Relaxed structures: Cd0.3125Mg0.6875Te/MgTe on Cd0.8125Mg0.1875Te(110)

Each layer is strained to the substrate's lattice, and an alloy is one quasirandom cell.

Bulk Cd0.3125Mg0.6875Te, strained in its (110) plane (5 Cd, 11 Mg and 16 Te atoms), relaxed in r2SCAN+rVV10:
32
Lattice="9.2122 0 0 0 13.028 0 0 0 9.1031" pbc="T T T"
Cd 4.609 0.007 1.14
Te 6.909 4.9 1.147
Mg -0.001 6.506 1.137
Mg 4.607 6.505 1.137
Te 2.306 11.382 1.105
Te 6.907 11.368 1.138
Cd 9.21 13.021 1.137
Te 2.304 4.915 1.167
Te -0.001 1.671 3.416
Te 4.605 1.656 3.445
Mg 2.305 3.25 3.414
Mg 6.906 3.255 3.414
Te 4.635 8.126 3.412
Te 9.185 8.13 3.413
Cd 2.305 9.754 3.421
Mg 6.909 9.76 3.414
Te 2.303 4.923 5.655
Te 6.91 4.903 5.68
Mg 4.608 6.507 5.69
Mg 9.21 6.508 5.689
Te 2.326 11.398 5.728
Te 6.876 11.378 5.69
Mg 4.606 13.019 5.689
Cd 9.203 13.005 5.689
Te 4.643 1.651 7.936
Te 9.183 1.668 7.961
Cd 2.312 3.266 7.96
Mg 6.909 3.298 7.965
Te 4.614 8.136 7.966
Te 9.204 8.138 7.965
Mg 2.303 9.716 7.963
Mg 6.91 9.755 7.966

Bulk MgTe, strained in its (110) plane (MgTe), relaxed in r2SCAN+rVV10:
{"group": "Imm2", "cell": {"a": 4.523, "b": 4.606, "c": 6.514}, "sites": [["Mg", "2b", 0, 0.5, 0.2516], ["Te", "2a", 0, 0, 0.4984]]}

A superlattice of the two layers (10 Cd, 54 Mg and 64 Te atoms), relaxed in r2SCAN:
128
Lattice="9.2122 0 0 0 13.028 0 0 0 36.2989" pbc="T T T"
Cd 4.612 0.012 1.136
Cd 9.205 0.003 1.123
Te 2.304 4.896 1.13
Te 6.909 4.891 1.133
Mg -0.001 6.497 1.131
Mg 4.607 6.496 1.126
Te 2.305 11.381 1.108
Te 6.907 11.361 1.138
Te 4.606 1.664 3.447
Te 9.211 1.683 3.409
Mg 2.308 3.263 3.402
Mg 6.903 3.267 3.412
Te 4.642 8.111 3.407
Te 9.18 8.117 3.411
Cd 2.306 9.738 3.421
Mg 6.909 9.752 3.417
Te 2.303 4.929 5.649
Te 6.909 4.899 5.688
Mg 4.613 6.506 5.692
Mg 9.205 6.506 5.694
Te 2.331 11.397 5.724
Te 6.874 11.372 5.689
Mg 4.61 13.019 5.685
Cd 9.202 13.007 5.683
Te 4.64 1.644 7.935
Te 9.179 1.666 7.965
Cd 2.31 3.27 7.96
Mg 6.903 3.287 7.967
Te 4.609 8.134 7.966
Te 9.207 8.137 7.966
Mg 2.303 9.724 7.962
Mg 6.908 9.744 7.961
Cd 4.612 0.002 10.249
Te 6.908 4.895 10.249
Mg 4.612 6.504 10.24
Mg 9.206 6.504 10.241
Te 2.305 11.374 10.215
Te 6.907 11.35 10.245
Te 2.305 4.921 10.276
Cd 9.207 13.018 10.251
Te 9.21 1.68 12.53
Mg 2.308 3.257 12.523
Mg 6.903 3.265 12.525
Te 4.642 8.112 12.524
Te 9.18 8.117 12.526
Cd 2.306 9.74 12.533
Mg 6.91 9.75 12.528
Te 4.607 1.661 12.556
Te 2.304 4.92 14.772
Te 6.909 4.893 14.803
Mg 4.613 6.502 14.806
Mg 9.206 6.502 14.805
Te 2.332 11.401 14.836
Te 6.874 11.374 14.796
Mg 4.611 13.024 14.799
Cd 9.202 13.011 14.807
Te 4.641 1.617 17.075
Te 9.18 1.642 17.114
Cd 2.311 3.253 17.078
Mg 6.903 3.27 17.077
Te 4.609 8.145 17.074
Te 9.208 8.149 17.07
Mg 2.303 9.741 17.082
Mg 6.908 9.756 17.074
Te 6.908 4.904 19.345
Mg 4.613 6.515 19.345
Mg 9.206 6.514 19.341
Te 2.304 11.407 19.335
Te 6.909 11.404 19.336
Mg 4.606 13.01 19.342
Te 2.305 4.927 19.379
Mg 0.001 13.006 19.353
Te 0 1.64 21.605
Te 4.607 1.639 21.598
Mg 2.303 3.243 21.61
Mg 6.909 3.246 21.599
Te 0 8.16 21.603
Te 4.607 8.161 21.606
Mg 2.303 9.766 21.6
Mg 6.91 9.765 21.602
Te 2.303 4.899 23.865
Te 6.909 4.898 23.859
Mg 0 6.505 23.86
Mg 4.607 6.505 23.861
Te 2.303 11.413 23.862
Te 6.909 11.413 23.862
Mg 0 13.018 23.863
Mg 4.606 13.019 23.859
Te 0 1.642 26.121
Te 4.607 1.642 26.119
Mg 2.303 3.247 26.123
Mg 6.909 3.248 26.119
Te 0 8.155 26.12
Te 4.606 8.155 26.121
Mg 2.303 9.761 26.12
Mg 6.909 9.761 26.12
Te 2.303 4.899 28.381
Te 6.909 4.899 28.379
Mg 0 6.505 28.38
Mg 4.606 6.505 28.38
Te 2.303 11.413 28.378
Te 6.909 11.412 28.38
Mg 0 13.018 28.377
Mg 4.606 13.018 28.378
Te 0 1.642 30.634
Te 4.606 1.641 30.637
Mg 2.303 3.248 30.639
Mg 6.909 3.248 30.638
Te 0 8.158 30.638
Te 4.606 8.158 30.638
Mg 2.303 9.763 30.638
Mg 6.909 9.764 30.641
Te 2.303 4.905 32.894
Te 6.909 4.905 32.892
Mg 0 6.509 32.898
Mg 4.606 6.508 32.897
Te 2.303 11.41 32.899
Te 6.909 11.41 32.904
Mg 0 13.014 32.89
Mg 4.606 13.014 32.894
Te 4.607 1.671 35.126
Te 9.211 1.671 35.119
Mg 2.303 9.745 35.148
Mg 2.302 3.264 35.158
Mg 6.91 3.266 35.158
Te 4.607 8.145 35.163
Te 9.211 8.144 35.166
Mg 6.909 9.75 35.156
